Relaxed surfaces of MoTaZr6Sn16O48 (P-31m)

Miller indices refer to the conventional cell with roughly a = 10.5 Å, c = 9.1 Å. A slab's termination, or an adsorbate's site, needn't be the most stable one. Unless it was free, the lattice is the bulk crystal's, which may come from another functional.

A (10-11) slab (2 Mo, 96 O, 32 Sn, 2 Ta and 12 Zr atoms, net moment 6 μB), relaxed in r2SCAN with the first 60 atoms held:
144
Lattice="10.5308 0 0 5.2654 12.878 0 0 0 27.3665" pbc="T T F"
O 6.136 2.391 11.281
O 11.401 2.4 11.273
O 8.762 8.847 11.289
O 14.121 8.869 11.311
Sn 5.265 0.545 11.573
Sn 10.541 0.545 11.59
Sn 7.893 6.993 11.561
Sn 13.179 6.98 11.574
O 12.277 5.142 11.874
O 7.012 5.165 11.881
O 14.959 11.495 11.891
O 9.628 11.582 11.862
Zr 2.633 3.229 12.113
Zr 7.898 3.229 12.113
Ta 5.265 9.668 12.113
Zr 10.531 9.668 12.113
O 8.784 1.294 12.346
O 6.103 7.842 12.335
O 3.519 1.317 12.352
O 11.433 7.755 12.364
Sn 5.255 5.914 12.637
Sn 10.531 5.914 12.653
Sn 13.168 12.344 12.665
Sn 7.883 12.357 12.652
O 9.66 4.067 12.945
O 6.94 10.468 12.915
O 12.299 10.49 12.937
O 4.395 4.059 12.954
O 6.141 0.249 13.417
O 0.9 0.272 13.397
O 3.517 6.702 13.428
O 8.774 6.707 13.409
O 4.428 9.441 13.939
O 1.747 2.991 14.048
O 7.012 2.984 14.025
O 9.628 9.412 14.026
O 6.12 5.622 14.491
O 11.386 5.6 14.513
O 8.759 12.029 14.482
O 13.996 12.046 14.498
Sn 10.52 3.745 14.799
Sn 5.265 3.761 14.8
Sn 7.883 10.199 14.803
Sn 13.168 10.212 14.791
O 4.389 1.917 15.089
O 9.631 1.936 15.067
O 7.014 8.345 15.075
O 12.288 8.363 15.071
Mo 0 0 15.333
Zr 5.265 0 15.333
Zr 2.633 6.439 15.333
Zr 7.898 6.439 15.333
O 3.508 4.515 15.594
O 8.782 4.533 15.59
O 6.165 10.942 15.599
O 11.407 10.961 15.576
Sn 2.628 2.666 15.875
Sn 7.913 2.679 15.862
Sn 5.276 9.133 15.866
Sn 10.531 9.117 15.866
O 12.096 9.202 7.622
O 4.195 2.748 7.655
O 9.455 2.749 7.664
O 6.862 9.233 7.673
O 3.628 5.668 8.02
O 8.939 5.57 8.086
O 6.299 11.988 8.116
O 11.573 12.021 8.081
Sn 8.012 3.841 8.445
Sn 2.803 3.92 8.422
Sn 10.67 10.282 8.428
Sn 5.38 10.247 8.454
O 1.792 1.919 8.593
O 7.048 1.907 8.603
O 9.703 8.35 8.592
O 4.408 8.377 8.598
O 6.179 4.474 8.946
O 11.462 4.509 8.891
O 8.841 10.938 8.904
O 14.088 10.957 8.885
Zr 2.516 0.021 8.962
Zr 7.793 0.004 8.976
Mo 5.188 6.417 8.957
Zr 10.427 6.426 8.968
Sn 5.272 2.616 9.324
Sn 10.562 2.618 9.316
Sn 7.938 9.042 9.318
Sn 13.186 9.041 9.283
O 4.445 0.752 9.733
O 9.714 0.753 9.749
O 7.097 7.226 9.742
O 12.333 7.225 9.756
O 3.564 3.471 10.286
O 8.845 3.471 10.287
O 11.493 9.901 10.277
O 6.139 9.891 10.368
O 4.387 6.179 10.834
O 9.663 6.186 10.821
O 7.025 12.61 10.811
O 12.297 12.602 10.83
O 1.751 0.872 16.277
O 7.003 0.88 16.29
O 4.367 7.307 16.263
O 9.635 7.285 16.261
O 14.038 9.924 16.627
O 6.157 3.504 16.651
O 11.366 3.519 16.703
O 8.773 9.925 16.656
O 6.934 6.216 17.202
O 12.198 6.196 17.2
O 14.812 12.626 17.221
O 9.569 12.671 17.197
O 3.439 2.519 17.743
O 6.091 8.937 17.745
O 11.336 8.908 17.738
O 8.806 2.524 17.772
Sn 7.894 0.628 18.171
Sn 2.573 0.664 18.154
Sn 5.232 7.093 18.174
Sn 10.497 7.057 18.153
Ta 10.62 3.264 18.401
Zr 5.367 3.234 18.478
Zr 8.006 9.673 18.485
Zr 13.237 9.686 18.456
O 9.579 5.104 18.58
O 4.302 5.17 18.634
O 12.203 11.613 18.606
O 6.94 11.672 18.646
O 0.763 1.522 18.825
O 6.128 1.337 18.922
O 8.738 7.746 18.91
O 3.442 7.767 18.899
Sn 7.74 5.829 19.036
Sn 2.483 5.856 19.035
Sn 5.072 12.195 19.022
Sn 10.37 12.313 19.034
O 11.99 4.11 19.334
O 6.837 4.101 19.402
O 14.718 10.474 19.427
O 9.449 10.58 19.404
O 3.663 0.546 19.813
O 6.311 6.925 19.838
O 11.546 6.874 19.842
O 8.966 0.444 19.854

A (11-20) slab (2 Mo, 96 O, 32 Sn, 2 Ta and 12 Zr atoms, net moment 6 μB), relaxed in r2SCAN with the first 50 atoms held:
144
Lattice="9.0923 0 0 0 18.2398 0 0 0 24.7584" pbc="T T F"
Sn 6.826 1.505 11.04
Zr 0 4.56 11.035
Zr 4.546 4.56 11.035
Sn 2.266 7.615 11.03
Sn 6.826 7.597 11.02
Sn 2.266 10.625 11.03
Sn 6.826 10.643 11.02
Zr 0 13.68 11.035
Zr 4.546 13.68 11.035
Sn 6.826 16.735 11.04
Sn 2.266 1.523 11.05
Sn 2.266 16.717 11.05
O 7.914 0 11.868
O 3.383 3.028 11.919
O 7.89 3.025 11.921
O 3.373 6.107 11.911
O 7.911 6.083 11.921
O 3.383 9.12 11.899
O 7.89 9.12 11.895
O 3.373 12.132 11.911
O 7.911 12.157 11.921
O 3.383 15.211 11.919
O 7.89 15.215 11.921
O 3.414 0 11.993
O 5.678 1.45 12.83
O 1.179 1.559 12.768
O 5.719 4.545 12.813
O 1.181 4.566 12.797
O 1.181 7.591 12.792
O 5.719 7.588 12.765
O 1.181 10.649 12.792
O 5.719 10.652 12.765
O 1.181 13.674 12.797
O 5.719 13.695 12.813
O 1.179 16.681 12.768
O 5.678 16.79 12.83
Mo 0 0 13.668
Ta 4.546 0 13.668
Sn 2.266 3.029 13.657
Sn 6.826 3.029 13.678
Sn 2.278 6.08 13.668
Sn 6.814 6.08 13.668
Zr 0 9.12 13.668
Zr 4.546 9.12 13.668
Sn 2.278 12.16 13.668
Sn 6.814 12.16 13.668
Sn 2.266 15.211 13.657
Sn 6.826 15.211 13.678
O 3.414 1.45 14.505
O 3.414 16.79 14.505
O 1.597 4.562 7.268
O 6.096 4.572 7.302
O 1.597 13.677 7.268
O 6.096 13.667 7.302
O 1.063 1.53 7.608
O 5.576 1.54 7.603
O 0.96 7.636 7.626
O 0.96 10.604 7.626
O 1.063 16.71 7.608
O 5.576 16.7 7.603
O 5.485 7.699 7.687
O 5.485 10.541 7.687
Sn 6.769 6.132 8.339
Sn 6.769 12.108 8.339
Sn 2.145 3.019 8.386
Sn 6.676 3.02 8.389
Sn 2.143 6.116 8.368
Sn 2.143 12.124 8.368
Sn 2.145 15.221 8.386
Sn 6.676 15.22 8.389
Zr 0.178 0 8.483
Zr 4.715 0 8.474
Mo 0.196 9.12 8.487
Ta 4.697 9.12 8.576
O 7.822 1.529 9.225
O 7.952 4.535 9.25
O 3.386 4.585 9.245
O 3.265 7.679 9.201
O 7.832 7.676 9.236
O 3.265 10.561 9.201
O 7.832 10.563 9.236
O 3.386 13.654 9.245
O 7.952 13.705 9.25
O 7.822 16.711 9.225
O 3.288 1.543 9.259
O 3.288 16.697 9.259
O 5.717 6.104 10.132
O 5.717 12.136 10.132
O 1.159 0 10.246
O 5.663 0 10.245
O 1.158 3.042 10.176
O 5.693 3.021 10.196
O 1.157 6.106 10.159
O 5.617 9.12 10.22
O 1.157 12.133 10.159
O 1.158 15.198 10.176
O 5.693 15.218 10.196
O 1.088 9.12 10.274
O 7.946 1.551 14.543
O 3.412 4.548 14.454
O 7.952 4.565 14.469
O 3.396 7.591 14.533
O 7.934 7.593 14.528
O 3.396 10.649 14.533
O 7.934 10.647 14.528
O 3.412 13.692 14.454
O 7.952 13.675 14.469
O 7.946 16.688 14.543
O 5.651 0 15.295
O 1.129 0 15.535
O 1.279 3.023 15.461
O 5.8 3.025 15.478
O 1.264 6.094 15.469
O 5.798 6.099 15.468
O 1.149 9.12 15.463
O 5.698 9.12 15.459
O 1.264 12.145 15.469
O 5.798 12.14 15.468
O 1.279 15.216 15.461
O 5.8 15.214 15.478
Zr 4.356 4.559 16.232
Zr 8.923 4.557 16.228
Zr 4.356 13.681 16.232
Zr 8.923 13.682 16.228
Sn 2.389 1.522 16.318
Sn 6.962 1.566 16.303
Sn 2.397 7.575 16.325
Sn 6.945 7.574 16.322
Sn 2.397 10.665 16.325
Sn 6.945 10.666 16.322
Sn 2.389 16.718 16.318
Sn 6.962 16.674 16.303
O 3.488 3.013 17.08
O 8.059 3.023 17.118
O 3.485 6.092 17.11
O 8.043 6.091 17.097
O 3.485 12.148 17.11
O 8.043 12.149 17.097
O 3.488 15.227 17.08
O 8.059 15.217 17.118
O 3.006 0 17.425
O 7.29 0 17.444
O 2.934 9.12 17.435
O 7.479 9.12 17.434
